Relaxed crystal structures

SiI2Cl (C2/m), relaxed in r2SCAN:
{"group": "C2/m", "cell": {"a": 6.858, "b": 13.09, "c": 7.543, "beta": 101}, "sites": [["Si", "4i", 0.0453, 0, 0.1578], ["I", "8j", 0.2396, 0.1534, 0.252], ["Cl", "4i", 0.2094, 0, 0.7382]]}

K2Ca4Si8O21 (P-1), relaxed in r2SCAN:
{"group": "P-1", "cell": {"a": 6.804, "b": 7.098, "c": 11.222, "alpha": 96.68, "beta": 105.39, "gamma": 109.23}, "sites": [["K", "2i", 0.2399, 0.7107, 0.932], ["Ca", "2i", 0.1312, 0.2674, 0.4595], ["Ca", "2i", 0.1614, 0.7837, 0.3169], ["Si", "2i", 0.1643, 0.2011, 0.9713], ["Si", "2i", 0.3251, 0.0969, 0.7548], ["Si", "2i", 0.3707, 0.4715, 0.2432], ["Si", "2i", 0.4009, 0.7592, 0.6127], ["O", "1a", 0, 0, 0], ["O", "2i", 0.033, 0.3154, 0.8922], ["O", "2i", 0.1116, 0.0882, 0.6487], ["O", "2i", 0.1548, 0.4126, 0.2818], ["O", "2i", 0.1724, 0.6911, 0.5022], ["O", "2i", 0.3135, 0.1212, 0.8996], ["O", "2i", 0.348, 0.3463, 0.1057], ["O", "2i", 0.3763, 0.1239, 0.4138], ["O", "2i", 0.3826, 0.8919, 0.7382], ["O", "2i", 0.414, 0.5426, 0.6532], ["O", "2i", 0.4499, 0.7173, 0.2411]]}
